Relaxed structures from a DFT study of these cases:
- a 2-atom Cu cluster on bare β-Mo2N(001)
- a single Cu adatom on bare β-Mo2N(001)
- a 3-atom Cu cluster on bare β-Mo2N(001)
- a 4-atom Cu cluster on bare β-Mo2N(001)
- a 5-atom Cu cluster on bare β-Mo2N(001)
- a 6-atom Cu cluster on bare β-Mo2N(001)

They can include metastable forms and reference structures, such as a clean host or a free molecule. Learned potentials proposed many of the starting structures, and made any amorphous part.

A slab (Cu4Mo64N32), relaxed in PBEsol with the first 48 atoms held:
100
Lattice="12.0144 0 0 0 12.0144 0 0 0 24.9" pbc="T T F"
Mo 3.004 0 2
Mo 9.011 0 2
Mo 0 3.004 2
Mo 6.007 3.004 2
Mo 3.004 6.007 2
Mo 9.011 6.007 2
Mo 0 9.011 2
Mo 6.007 9.011 2
N 4.505 1.502 2.11
N 10.513 1.502 2.11
N 1.502 4.505 2.11
N 7.509 4.505 2.11
N 4.505 7.509 2.11
N 10.513 7.509 2.11
N 1.502 10.513 2.11
N 7.509 10.513 2.11
Mo 0 0 2.221
Mo 6.007 0 2.221
Mo 3.004 3.004 2.221
Mo 9.011 3.004 2.221
Mo 0 6.007 2.221
Mo 6.007 6.007 2.221
Mo 3.004 9.011 2.221
Mo 9.011 9.011 2.221
Mo 1.502 1.502 3.975
Mo 7.509 1.502 3.975
Mo 4.505 4.505 3.975
Mo 10.513 4.505 3.975
Mo 1.502 7.509 3.975
Mo 7.509 7.509 3.975
Mo 4.505 10.513 3.975
Mo 10.513 10.513 3.975
N 3.004 0 4.085
N 9.011 0 4.085
N 0 3.004 4.085
N 6.007 3.004 4.085
N 3.004 6.007 4.085
N 9.011 6.007 4.085
N 0 9.011 4.085
N 6.007 9.011 4.085
Mo 4.505 1.502 4.196
Mo 10.513 1.502 4.196
Mo 1.502 4.505 4.196
Mo 7.509 4.505 4.196
Mo 4.505 7.509 4.196
Mo 10.513 7.509 4.196
Mo 1.502 10.513 4.196
Mo 7.509 10.513 4.196
N 1.502 1.504 6.057
N 7.512 1.498 6.06
N 4.507 4.507 6.072
N 10.515 4.506 6.057
N 1.504 7.511 6.072
N 7.507 7.502 6.065
N 4.498 10.511 6.065
N 10.509 10.516 6.06
Mo 5.999 -0.001 6.165
Mo 12.01 0.005 6.155
Mo 3.016 3.007 6.153
Mo 9.015 2.999 6.155
Mo 0.003 6.019 6.153
Mo 6.017 5.973 6.173
Mo 2.97 9.021 6.173
Mo 9.01 9.003 6.165
Mo 3.01 0.005 6.27
Mo 6.009 2.99 6.265
Mo 11.99 2.979 6.257
Mo 2.97 5.973 6.266
Mo 9.016 6.013 6.27
Mo 6.035 9.038 6.25
Mo 12 9.013 6.265
Mo 9.006 12.009 6.274
Mo 4.543 7.547 7.846
Mo 4.513 1.499 7.946
Mo 10.514 1.503 7.939
Mo 10.51 7.517 7.946
Mo 7.514 10.518 7.941
Mo 1.489 1.486 8.028
Mo 7.505 1.507 8.032
Mo 1.519 4.523 7.992
Mo 7.533 4.487 7.954
Mo 10.497 4.493 8.028
Mo 7.511 7.527 8.041
Mo 1.484 10.536 7.954
Mo 4.524 10.515 8.041
Mo 10.518 10.508 8.032
Mo 4.469 4.463 8.077
Mo 1.46 7.473 8.077
N 6.021 0.002 8.323
N 11.992 0.01 8.324
N 2.991 2.946 8.29
N 9.021 2.981 8.324
N 11.957 5.994 8.289
N 9.013 9.025 8.323
N 6.093 5.957 8.353
N 2.954 9.096 8.353
Cu 2.901 5.904 9.627
Cu 5.232 6.389 10.021
Cu 3.386 8.236 10.021
Cu 3.677 6.681 11.723

A slab (Cu4Mo64N32, net moment 1.6 μB), relaxed in r2SCAN+rVV10 with the first 48 atoms held:
100
Lattice="12.0144 0 0 0 12.0144 0 0 0 24.9" pbc="T T F"
Mo 3.004 0 2
Mo 9.011 0 2
Mo 0 3.004 2
Mo 6.007 3.004 2
Mo 3.004 6.007 2
Mo 9.011 6.007 2
Mo 0 9.011 2
Mo 6.007 9.011 2
N 4.505 1.502 2.11
N 10.513 1.502 2.11
N 1.502 4.505 2.11
N 7.509 4.505 2.11
N 4.505 7.509 2.11
N 10.513 7.509 2.11
N 1.502 10.513 2.11
N 7.509 10.513 2.11
Mo 0 0 2.221
Mo 6.007 0 2.221
Mo 3.004 3.004 2.221
Mo 9.011 3.004 2.221
Mo 0 6.007 2.221
Mo 6.007 6.007 2.221
Mo 3.004 9.011 2.221
Mo 9.011 9.011 2.221
Mo 1.502 1.502 3.975
Mo 7.509 1.502 3.975
Mo 4.505 4.505 3.975
Mo 10.513 4.505 3.975
Mo 1.502 7.509 3.975
Mo 7.509 7.509 3.975
Mo 4.505 10.513 3.975
Mo 10.513 10.513 3.975
N 3.004 0 4.085
N 9.011 0 4.085
N 0 3.004 4.085
N 6.007 3.004 4.085
N 3.004 6.007 4.085
N 9.011 6.007 4.085
N 0 9.011 4.085
N 6.007 9.011 4.085
Mo 4.505 1.502 4.196
Mo 10.513 1.502 4.196
Mo 1.502 4.505 4.196
Mo 7.509 4.505 4.196
Mo 4.505 7.509 4.196
Mo 10.513 7.509 4.196
Mo 1.502 10.513 4.196
Mo 7.509 10.513 4.196
Mo 12.011 0.005 5.97
N 1.502 1.499 6.071
N 7.504 1.505 6.087
N 4.5 4.496 6.075
N 10.506 4.512 6.066
N 1.508 7.506 6.083
N 7.512 7.508 6.073
N 4.507 10.513 6.08
N 10.513 10.515 6.066
Mo 6.007 0.001 6.17
Mo 2.995 2.979 6.198
Mo 8.991 3.011 6.172
Mo 0.005 6.014 6.169
Mo 6.013 6.001 6.167
Mo 3.03 8.985 6.162
Mo 9.021 9.021 6.179
Mo 3.031 0.034 6.285
Mo 0.004 3.023 6.276
Mo 6.004 3.012 6.302
Mo 3.013 6 6.292
Mo 9.001 5.993 6.298
Mo 6.008 9.005 6.295
Mo 11.983 8.974 6.273
Mo 8.985 11.998 6.287
N 12 0.036 7.984
Mo 4.478 1.467 8.036
Mo 10.521 1.508 7.975
Mo 1.494 4.512 7.963
Mo 7.5 4.51 7.969
Mo 4.52 7.497 7.962
Mo 10.558 7.529 8.025
Mo 1.509 10.514 7.984
Mo 7.526 10.545 8.032
Mo 7.54 1.484 8.091
Mo 1.534 1.592 8.088
Mo 4.51 4.513 8.059
Mo 10.52 4.473 8.051
Mo 1.465 7.534 8.083
Mo 7.484 7.498 8.055
Mo 10.435 10.426 8.098
Mo 4.468 10.537 8.079
N 6.002 0.001 8.31
N 8.985 3.049 8.337
N 0.001 5.969 8.328
N 3.057 8.947 8.303
N 8.953 8.941 8.338
N 3.024 3.065 8.381
N 6.009 5.994 8.376
Cu 9.254 0.011 9.649
Cu 0.033 9.167 9.641
Cu 2.728 11.962 9.658
Cu 0.04 11.627 9.94

A slab (Cu4Mo64N32), relaxed in RPBE with the first 48 atoms held:
100
Lattice="12.0144 0 0 0 12.0144 0 0 0 24.9" pbc="T T F"
Mo 3.004 0 2
Mo 9.011 0 2
Mo 0 3.004 2
Mo 6.007 3.004 2
Mo 3.004 6.007 2
Mo 9.011 6.007 2
Mo 0 9.011 2
Mo 6.007 9.011 2
N 4.505 1.502 2.11
N 10.513 1.502 2.11
N 1.502 4.505 2.11
N 7.509 4.505 2.11
N 4.505 7.509 2.11
N 10.513 7.509 2.11
N 1.502 10.513 2.11
N 7.509 10.513 2.11
Mo 0 0 2.221
Mo 6.007 0 2.221
Mo 3.004 3.004 2.221
Mo 9.011 3.004 2.221
Mo 0 6.007 2.221
Mo 6.007 6.007 2.221
Mo 3.004 9.011 2.221
Mo 9.011 9.011 2.221
Mo 1.502 1.502 3.975
Mo 7.509 1.502 3.975
Mo 4.505 4.505 3.975
Mo 10.513 4.505 3.975
Mo 1.502 7.509 3.975
Mo 7.509 7.509 3.975
Mo 4.505 10.513 3.975
Mo 10.513 10.513 3.975
N 3.004 0 4.085
N 9.011 0 4.085
N 0 3.004 4.085
N 6.007 3.004 4.085
N 3.004 6.007 4.085
N 9.011 6.007 4.085
N 0 9.011 4.085
N 6.007 9.011 4.085
Mo 4.505 1.502 4.196
Mo 10.513 1.502 4.196
Mo 1.502 4.505 4.196
Mo 7.509 4.505 4.196
Mo 4.505 7.509 4.196
Mo 10.513 7.509 4.196
Mo 1.502 10.513 4.196
Mo 7.509 10.513 4.196
Mo 0 0.003 6.078
N 1.505 1.504 6.116
N 7.505 1.503 6.143
N 4.502 4.499 6.13
N 10.508 4.512 6.12
N 1.507 7.508 6.138
N 7.511 7.511 6.128
N 4.507 10.515 6.137
N 10.51 10.512 6.109
Mo 8.997 3.005 6.247
Mo 0.006 6.013 6.248
Mo 6.01 6.003 6.241
Mo 3.013 9 6.25
Mo 3.017 0.015 6.336
Mo 6.009 0 6.263
Mo 0 3.015 6.335
Mo 2.993 2.982 6.267
Mo 3.008 5.999 6.348
Mo 9.002 5.997 6.35
Mo 9.022 9.024 6.255
Mo 11.995 8.988 6.324
Mo 8.995 12.007 6.338
Mo 6.005 3.009 6.357
Mo 6.008 9.008 6.352
N 11.997 0.035 8.123
Mo 4.478 1.472 8.114
Mo 10.504 1.508 8.082
Mo 1.498 4.512 8.059
Mo 4.514 4.515 8.137
Mo 7.503 4.51 8.067
Mo 10.515 4.489 8.127
Mo 4.519 7.5 8.063
Mo 7.483 7.494 8.132
Mo 10.551 7.531 8.108
Mo 1.51 10.515 8.107
Mo 7.528 10.539 8.115
Mo 7.541 1.48 8.171
Mo 1.547 1.557 8.161
Mo 1.466 7.527 8.162
Mo 10.453 10.448 8.174
Mo 4.471 10.539 8.161
N 6.002 0.003 8.438
N -0.001 5.971 8.447
N 3.053 8.952 8.425
N 8.959 8.951 8.438
N 3.022 3.057 8.48
N 8.986 3.052 8.452
N 6.008 5.997 8.492
Cu 0.013 9.152 9.853
Cu 2.715 11.966 9.901
Cu 9.279 12.011 9.887
Cu 0.01 11.666 10.171

A slab (Cu4Mo64N32, net moment 0.1 μB), relaxed in r2SCAN+rVV10 with the first 48 atoms held:
100
Lattice="12.0144 0 0 0 12.0144 0 0 0 24.9" pbc="T T F"
Mo 3.004 0 2
Mo 9.011 0 2
Mo 0 3.004 2
Mo 6.007 3.004 2
Mo 3.004 6.007 2
Mo 9.011 6.007 2
Mo 0 9.011 2
Mo 6.007 9.011 2
N 4.505 1.502 2.11
N 10.513 1.502 2.11
N 1.502 4.505 2.11
N 7.509 4.505 2.11
N 4.505 7.509 2.11
N 10.513 7.509 2.11
N 1.502 10.513 2.11
N 7.509 10.513 2.11
Mo 0 0 2.221
Mo 6.007 0 2.221
Mo 3.004 3.004 2.221
Mo 9.011 3.004 2.221
Mo 0 6.007 2.221
Mo 6.007 6.007 2.221
Mo 3.004 9.011 2.221
Mo 9.011 9.011 2.221
Mo 1.502 1.502 3.975
Mo 7.509 1.502 3.975
Mo 4.505 4.505 3.975
Mo 10.513 4.505 3.975
Mo 1.502 7.509 3.975
Mo 7.509 7.509 3.975
Mo 4.505 10.513 3.975
Mo 10.513 10.513 3.975
N 3.004 0 4.085
N 9.011 0 4.085
N 0 3.004 4.085
N 6.007 3.004 4.085
N 3.004 6.007 4.085
N 9.011 6.007 4.085
N 0 9.011 4.085
N 6.007 9.011 4.085
Mo 4.505 1.502 4.196
Mo 10.513 1.502 4.196
Mo 1.502 4.505 4.196
Mo 7.509 4.505 4.196
Mo 4.505 7.509 4.196
Mo 10.513 7.509 4.196
Mo 1.502 10.513 4.196
Mo 7.509 10.513 4.196
N 1.5 1.503 6.071
N 7.509 1.494 6.074
N 4.503 4.507 6.087
N 10.514 4.504 6.071
N 1.503 7.506 6.086
N 7.503 7.498 6.078
N 4.495 10.506 6.078
N 10.505 10.512 6.074
Mo 12.01 0.004 6.172
Mo 3.015 3.007 6.168
Mo 9.015 2.999 6.172
Mo 0.003 6.019 6.168
Mo 6.01 5.973 6.186
Mo 2.97 9.013 6.185
Mo 9.008 9 6.182
Mo 5.997 12.011 6.182
Mo 3.006 0.002 6.3
Mo 6.006 2.984 6.296
Mo 11.986 2.975 6.29
Mo 2.957 5.96 6.307
Mo 9.013 6.01 6.3
Mo 6.032 9.036 6.277
Mo 11.995 9.009 6.296
Mo 9.004 12.007 6.307
Mo 4.551 7.555 7.884
Mo 4.512 1.498 7.967
Mo 10.512 1.501 7.96
Mo 1.515 4.519 8.021
Mo 7.523 4.49 7.974
Mo 10.509 7.515 7.967
Mo 1.486 10.526 7.973
Mo 7.51 10.513 7.96
Mo 1.482 1.473 8.057
Mo 7.495 1.507 8.061
Mo 4.46 4.45 8.109
Mo 10.484 4.486 8.057
Mo 1.447 7.464 8.109
Mo 7.508 7.531 8.067
Mo 4.527 10.511 8.067
Mo 10.518 10.498 8.061
N 2.981 2.932 8.326
N 11.943 5.985 8.326
N 11.987 0 8.368
N 9.011 2.976 8.368
N 6.085 5.959 8.389
N 9.009 9.023 8.369
N 2.956 9.088 8.389
N 6.019 12.012 8.369
Cu 2.892 5.895 9.653
Cu 5.212 6.371 10.071
Cu 3.365 8.215 10.071
Cu 3.633 6.636 11.757

A slab (Cu4Mo64N32), relaxed in RPBE with the first 48 atoms held:
100
Lattice="12.0144 0 0 0 12.0144 0 0 0 24.9" pbc="T T F"
Mo 3.004 0 2
Mo 9.011 0 2
Mo 0 3.004 2
Mo 6.007 3.004 2
Mo 3.004 6.007 2
Mo 9.011 6.007 2
Mo 0 9.011 2
Mo 6.007 9.011 2
N 4.505 1.502 2.11
N 10.513 1.502 2.11
N 1.502 4.505 2.11
N 7.509 4.505 2.11
N 4.505 7.509 2.11
N 10.513 7.509 2.11
N 1.502 10.513 2.11
N 7.509 10.513 2.11
Mo 0 0 2.221
Mo 6.007 0 2.221
Mo 3.004 3.004 2.221
Mo 9.011 3.004 2.221
Mo 0 6.007 2.221
Mo 6.007 6.007 2.221
Mo 3.004 9.011 2.221
Mo 9.011 9.011 2.221
Mo 1.502 1.502 3.975
Mo 7.509 1.502 3.975
Mo 4.505 4.505 3.975
Mo 10.513 4.505 3.975
Mo 1.502 7.509 3.975
Mo 7.509 7.509 3.975
Mo 4.505 10.513 3.975
Mo 10.513 10.513 3.975
N 3.004 0 4.085
N 9.011 0 4.085
N 0 3.004 4.085
N 6.007 3.004 4.085
N 3.004 6.007 4.085
N 9.011 6.007 4.085
N 0 9.011 4.085
N 6.007 9.011 4.085
Mo 4.505 1.502 4.196
Mo 10.513 1.502 4.196
Mo 1.502 4.505 4.196
Mo 7.509 4.505 4.196
Mo 4.505 7.509 4.196
Mo 10.513 7.509 4.196
Mo 1.502 10.513 4.196
Mo 7.509 10.513 4.196
N 1.503 1.503 6.124
N 7.509 1.498 6.13
N 4.507 4.508 6.144
N 10.514 4.507 6.124
N 1.505 7.51 6.144
N 7.504 7.5 6.135
N 4.496 10.508 6.136
N 10.509 10.513 6.13
Mo 12.013 0.002 6.245
Mo 3.019 3.009 6.246
Mo 9.012 3.002 6.245
Mo 0.005 6.022 6.246
Mo 11.992 2.981 6.34
Mo 6.014 5.975 6.262
Mo 2.971 9.017 6.262
Mo 6.021 9.025 6.341
Mo 9.009 8.999 6.257
Mo 5.996 12.012 6.257
Mo 3.007 0.005 6.356
Mo 6.005 2.99 6.356
Mo 2.974 5.978 6.356
Mo 9.015 6.011 6.356
Mo 12.001 9.009 6.355
Mo 9.001 12.005 6.359
Mo 4.539 7.542 8.005
Mo 1.482 1.486 8.133
Mo 4.513 1.5 8.067
Mo 7.504 1.503 8.139
Mo 10.515 1.504 8.055
Mo 1.524 4.527 8.117
Mo 7.524 4.492 8.072
Mo 10.497 4.485 8.133
Mo 10.511 7.517 8.067
Mo 1.489 10.528 8.073
Mo 7.513 10.516 8.058
Mo 10.514 10.508 8.139
Mo 4.468 4.494 8.193
Mo 1.49 7.472 8.192
Mo 7.509 7.521 8.15
Mo 4.517 10.513 8.151
N 2.993 2.945 8.432
N 11.956 5.996 8.432
N 11.993 0.004 8.479
N 9.014 2.982 8.478
N 6.074 5.97 8.531
N 9.008 9.022 8.48
N 2.967 9.077 8.53
N 6.019 12.011 8.48
Cu 2.863 5.867 9.921
Cu 5.247 6.413 10.288
Cu 3.409 8.251 10.288
Cu 3.686 6.69 12.089

A slab (Cu5Mo64N32), relaxed in PBEsol with the first 48 atoms held:
101
Lattice="12.0144 0 0 0 12.0144 0 0 0 24.9" pbc="T T F"
Mo 3.004 0 2
Mo 9.011 0 2
Mo 0 3.004 2
Mo 6.007 3.004 2
Mo 3.004 6.007 2
Mo 9.011 6.007 2
Mo 0 9.011 2
Mo 6.007 9.011 2
N 4.505 1.502 2.11
N 10.513 1.502 2.11
N 1.502 4.505 2.11
N 7.509 4.505 2.11
N 4.505 7.509 2.11
N 10.513 7.509 2.11
N 1.502 10.513 2.11
N 7.509 10.513 2.11
Mo 0 0 2.221
Mo 6.007 0 2.221
Mo 3.004 3.004 2.221
Mo 9.011 3.004 2.221
Mo 0 6.007 2.221
Mo 6.007 6.007 2.221
Mo 3.004 9.011 2.221
Mo 9.011 9.011 2.221
Mo 1.502 1.502 3.975
Mo 7.509 1.502 3.975
Mo 4.505 4.505 3.975
Mo 10.513 4.505 3.975
Mo 1.502 7.509 3.975
Mo 7.509 7.509 3.975
Mo 4.505 10.513 3.975
Mo 10.513 10.513 3.975
N 3.004 0 4.085
N 9.011 0 4.085
N 0 3.004 4.085
N 6.007 3.004 4.085
N 3.004 6.007 4.085
N 9.011 6.007 4.085
N 0 9.011 4.085
N 6.007 9.011 4.085
Mo 4.505 1.502 4.196
Mo 10.513 1.502 4.196
Mo 1.502 4.505 4.196
Mo 7.509 4.505 4.196
Mo 4.505 7.509 4.196
Mo 10.513 7.509 4.196
Mo 1.502 10.513 4.196
Mo 7.509 10.513 4.196
Mo 6.007 6.007 5.942
N 4.503 4.503 6.046
N 7.511 7.511 6.046
Mo 0 0 6.146
N 1.503 1.503 6.056
N 7.515 1.496 6.068
Mo 9.035 2.979 6.149
N 10.518 4.5 6.068
N 1.496 7.515 6.068
Mo 2.979 9.035 6.149
N 4.5 10.518 6.068
N 10.511 10.511 6.055
Mo 6.007 0 6.158
Mo 3.014 3.013 6.163
Mo 5.985 2.974 6.241
Mo 0 6.007 6.158
Mo 2.974 5.985 6.241
Mo 9.04 6.029 6.241
Mo 6.029 9.04 6.24
Mo 9.001 9 6.163
Mo 9.018 0.002 6.266
Mo 12.012 2.995 6.266
Mo 0.002 9.018 6.266
Mo 2.995 12.012 6.266
Mo 10.524 1.49 7.948
N 6.007 6.007 7.93
Mo 1.49 10.524 7.947
Mo 1.491 1.49 8.023
Mo 4.548 1.531 7.999
Mo 1.531 4.548 7.999
Mo 7.511 4.504 7.962
Mo 4.503 7.511 7.962
Mo 10.483 7.466 7.999
Mo 7.465 10.483 7.999
Mo 10.524 10.524 8.023
Mo 7.482 1.539 8.054
Mo 4.445 4.446 8.061
Mo 10.476 4.533 8.054
Mo 1.538 7.482 8.054
Mo 7.568 7.569 8.06
Mo 4.532 10.476 8.054
N 0 0 8.33
N 6.007 0 8.28
N 9.065 2.95 8.274
N 2.955 2.955 8.298
N 0 6.007 8.28
N 2.95 9.065 8.273
N 9.059 9.059 8.297
Cu 6.05 3.266 9.632
Cu 3.266 6.05 9.632
Cu 8.748 5.965 9.633
Cu 5.965 8.748 9.633
Cu 6.008 6.007 9.887

A slab (Cu5Mo64N32), relaxed in PBEsol with the first 48 atoms held:
101
Lattice="12.0144 0 0 0 12.0144 0 0 0 24.9" pbc="T T F"
Mo 3.004 0 2
Mo 9.011 0 2
Mo 0 3.004 2
Mo 6.007 3.004 2
Mo 3.004 6.007 2
Mo 9.011 6.007 2
Mo 0 9.011 2
Mo 6.007 9.011 2
N 4.505 1.502 2.11
N 10.513 1.502 2.11
N 1.502 4.505 2.11
N 7.509 4.505 2.11
N 4.505 7.509 2.11
N 10.513 7.509 2.11
N 1.502 10.513 2.11
N 7.509 10.513 2.11
Mo 0 0 2.221
Mo 6.007 0 2.221
Mo 3.004 3.004 2.221
Mo 9.011 3.004 2.221
Mo 0 6.007 2.221
Mo 6.007 6.007 2.221
Mo 3.004 9.011 2.221
Mo 9.011 9.011 2.221
Mo 1.502 1.502 3.975
Mo 7.509 1.502 3.975
Mo 4.505 4.505 3.975
Mo 10.513 4.505 3.975
Mo 1.502 7.509 3.975
Mo 7.509 7.509 3.975
Mo 4.505 10.513 3.975
Mo 10.513 10.513 3.975
N 3.004 0 4.085
N 9.011 0 4.085
N 0 3.004 4.085
N 6.007 3.004 4.085
N 3.004 6.007 4.085
N 9.011 6.007 4.085
N 0 9.011 4.085
N 6.007 9.011 4.085
Mo 4.505 1.502 4.196
Mo 10.513 1.502 4.196
Mo 1.502 4.505 4.196
Mo 7.509 4.505 4.196
Mo 4.505 7.509 4.196
Mo 10.513 7.509 4.196
Mo 1.502 10.513 4.196
Mo 7.509 10.513 4.196
Mo 9.011 9.011 5.932
N 7.506 7.506 6.048
N 10.516 10.516 6.048
Mo 5.98 0.027 6.148
N 1.501 1.501 6.056
N 7.504 1.507 6.068
Mo 3.004 3.003 6.145
N 4.507 4.507 6.056
N 10.518 4.5 6.068
Mo 0.027 5.98 6.148
N 1.507 7.504 6.068
N 4.5 10.518 6.068
Mo 9.039 0.034 6.241
Mo 9.011 3.004 6.159
Mo 6.016 6.017 6.165
Mo 8.983 5.973 6.242
Mo 0.034 9.039 6.241
Mo 3.004 9.011 6.159
Mo 5.973 8.983 6.242
Mo 12.005 12.005 6.165
Mo 3.008 0.008 6.266
Mo 0.008 3.007 6.266
Mo 5.999 2.999 6.265
Mo 2.999 5.999 6.266
Mo 4.494 1.514 7.946
Mo 1.514 4.494 7.946
N 9.011 9.011 7.92
Mo 1.513 1.513 8.022
Mo 10.469 1.474 8
Mo 4.495 4.495 8.022
Mo 7.554 4.533 8
Mo 10.513 7.509 7.957
Mo 4.533 7.554 8
Mo 1.474 10.468 8
Mo 7.509 10.513 7.957
Mo 7.536 1.46 8.054
Mo 10.486 4.547 8.054
Mo 7.445 7.445 8.062
Mo 1.46 7.536 8.053
Mo 4.547 10.485 8.054
Mo 10.577 10.577 8.062
N 0.05 0.05 8.302
N 5.954 0.054 8.275
N 3.004 3.004 8.33
N 9.011 3.004 8.281
N 0.054 5.954 8.275
N 5.958 5.958 8.302
N 3.004 9.011 8.281
Cu 9.058 6.282 9.639
Cu 11.739 8.964 9.639
Cu 6.282 9.058 9.639
Cu 8.964 11.74 9.639
Cu 9.01 9.008 9.882

A slab (Cu5Mo64N32), relaxed in PBEsol with the first 48 atoms held:
101
Lattice="12.0144 0 0 0 12.0144 0 0 0 24.9" pbc="T T F"
Mo 3.004 0 2
Mo 9.011 0 2
Mo 0 3.004 2
Mo 6.007 3.004 2
Mo 3.004 6.007 2
Mo 9.011 6.007 2
Mo 0 9.011 2
Mo 6.007 9.011 2
N 4.505 1.502 2.11
N 10.513 1.502 2.11
N 1.502 4.505 2.11
N 7.509 4.505 2.11
N 4.505 7.509 2.11
N 10.513 7.509 2.11
N 1.502 10.513 2.11
N 7.509 10.513 2.11
Mo 0 0 2.221
Mo 6.007 0 2.221
Mo 3.004 3.004 2.221
Mo 9.011 3.004 2.221
Mo 0 6.007 2.221
Mo 6.007 6.007 2.221
Mo 3.004 9.011 2.221
Mo 9.011 9.011 2.221
Mo 1.502 1.502 3.975
Mo 7.509 1.502 3.975
Mo 4.505 4.505 3.975
Mo 10.513 4.505 3.975
Mo 1.502 7.509 3.975
Mo 7.509 7.509 3.975
Mo 4.505 10.513 3.975
Mo 10.513 10.513 3.975
N 3.004 0 4.085
N 9.011 0 4.085
N 0 3.004 4.085
N 6.007 3.004 4.085
N 3.004 6.007 4.085
N 9.011 6.007 4.085
N 0 9.011 4.085
N 6.007 9.011 4.085
Mo 4.505 1.502 4.196
Mo 10.513 1.502 4.196
Mo 1.502 4.505 4.196
Mo 7.509 4.505 4.196
Mo 4.505 7.509 4.196
Mo 10.513 7.509 4.196
Mo 1.502 10.513 4.196
Mo 7.509 10.513 4.196
Mo 8.995 3.02 6.035
Mo 0.017 11.998 6.029
N 1.507 1.502 6.061
N 7.504 1.501 6.061
N 4.497 4.509 6.061
N 10.513 4.51 6.061
N 1.506 7.501 6.061
N 7.505 7.517 6.061
N 4.513 10.509 6.061
N 10.512 10.508 6.06
Mo 6.022 0.006 6.175
Mo 2.988 2.998 6.175
Mo 5.996 6.019 6.153
Mo 12.009 5.992 6.175
Mo 3.014 9.001 6.153
Mo 9.017 9.026 6.175
Mo 3.014 -0.001 6.264
Mo 0.034 3.037 6.252
Mo 5.998 3.005 6.264
Mo 3.014 6.018 6.271
Mo 9.011 6.017 6.264
Mo 0.001 9.001 6.263
Mo 5.996 9 6.271
Mo 8.978 11.982 6.251
Mo 4.506 1.502 7.948
Mo 10.513 1.5 7.921
Mo 7.487 4.526 7.941
Mo 4.505 7.51 7.949
Mo 10.512 7.508 7.948
Mo 1.52 10.495 7.941
Mo 1.461 4.465 8.008
Mo 4.522 4.506 8.032
Mo 1.502 7.526 8.032
Mo 7.508 7.493 8.032
Mo 4.488 10.513 8.032
Mo 7.549 10.553 8.007
Mo 7.477 1.435 8.071
Mo 1.537 1.569 8.071
N 8.95 3.064 8.062
Mo 10.58 4.538 8.071
Mo 10.445 10.478 8.071
N 0.055 11.959 8.053
N 3.048 3.024 8.325
N 5.986 6.028 8.325
N 0.019 6.051 8.324
N 3.023 8.992 8.324
N 8.991 8.967 8.325
N 5.964 11.995 8.324
Cu 9.176 0.161 9.686
Cu 11.854 2.839 9.685
Cu 11.834 0.188 9.924
Cu 9.209 2.806 9.927
Cu 10.52 1.495 11.253

A slab (Cu5Mo64N32), relaxed in PBEsol with the first 48 atoms held:
101
Lattice="12.0144 0 0 0 12.0144 0 0 0 24.9" pbc="T T F"
Mo 3.004 0 2
Mo 9.011 0 2
Mo 0 3.004 2
Mo 6.007 3.004 2
Mo 3.004 6.007 2
Mo 9.011 6.007 2
Mo 0 9.011 2
Mo 6.007 9.011 2
N 4.505 1.502 2.11
N 10.513 1.502 2.11
N 1.502 4.505 2.11
N 7.509 4.505 2.11
N 4.505 7.509 2.11
N 10.513 7.509 2.11
N 1.502 10.513 2.11
N 7.509 10.513 2.11
Mo 0 0 2.221
Mo 6.007 0 2.221
Mo 3.004 3.004 2.221
Mo 9.011 3.004 2.221
Mo 0 6.007 2.221
Mo 6.007 6.007 2.221
Mo 3.004 9.011 2.221
Mo 9.011 9.011 2.221
Mo 1.502 1.502 3.975
Mo 7.509 1.502 3.975
Mo 4.505 4.505 3.975
Mo 10.513 4.505 3.975
Mo 1.502 7.509 3.975
Mo 7.509 7.509 3.975
Mo 4.505 10.513 3.975
Mo 10.513 10.513 3.975
N 3.004 0 4.085
N 9.011 0 4.085
N 0 3.004 4.085
N 6.007 3.004 4.085
N 3.004 6.007 4.085
N 9.011 6.007 4.085
N 0 9.011 4.085
N 6.007 9.011 4.085
Mo 4.505 1.502 4.196
Mo 10.513 1.502 4.196
Mo 1.502 4.505 4.196
Mo 7.509 4.505 4.196
Mo 4.505 7.509 4.196
Mo 10.513 7.509 4.196
Mo 1.502 10.513 4.196
Mo 7.509 10.513 4.196
Mo 9.007 2.998 6.024
N 10.513 4.506 6.037
Mo 0.004 6.013 6.023
N 1.504 1.499 6.078
N 7.505 1.498 6.06
N 4.506 4.506 6.052
N 1.506 7.513 6.059
N 7.507 7.512 6.078
N 4.505 10.513 6.062
N 10.513 10.513 6.052
Mo 0.015 0.003 6.162
Mo 6.019 0.012 6.17
Mo 3.002 2.987 6.16
Mo 12.011 3.006 6.249
Mo 6.009 6.024 6.16
Mo 9.014 6.005 6.249
Mo 2.991 8.999 6.17
Mo 8.996 9.008 6.162
Mo 5.981 2.985 6.263
Mo 3.03 6.026 6.263
Mo 0.019 9.037 6.264
Mo 6.002 9.017 6.266
Mo 3.009 12.008 6.266
Mo 8.992 11.988 6.264
Mo 4.503 1.499 7.948
Mo 4.508 7.512 7.948
Mo 1.505 10.514 7.949
Mo 7.506 10.511 7.948
Mo 7.454 1.449 8.049
Mo 10.523 1.506 7.987
N 8.98 2.967 8.047
Mo 1.502 4.497 7.982
Mo 4.505 4.506 8.022
Mo 7.509 4.514 7.982
N 0.03 6.044 8.047
Mo 10.502 7.505 7.986
Mo 1.557 7.562 8.049
Mo 4.505 10.513 8.03
Mo 10.512 10.512 8.023
Mo 1.468 1.535 8.067
Mo 10.512 4.505 8.07
Mo 7.542 7.476 8.067
N 3.047 2.988 8.293
N 5.964 6.023 8.294
N 8.995 9.054 8.295
N 0.016 11.971 8.295
N 3.027 9.034 8.353
N 5.983 11.991 8.353
Cu 11.952 3.081 9.611
Cu 9.074 5.931 9.61
Cu 8.976 3.049 9.951
Cu 0.038 5.95 9.951
Cu 10.51 4.504 10.872
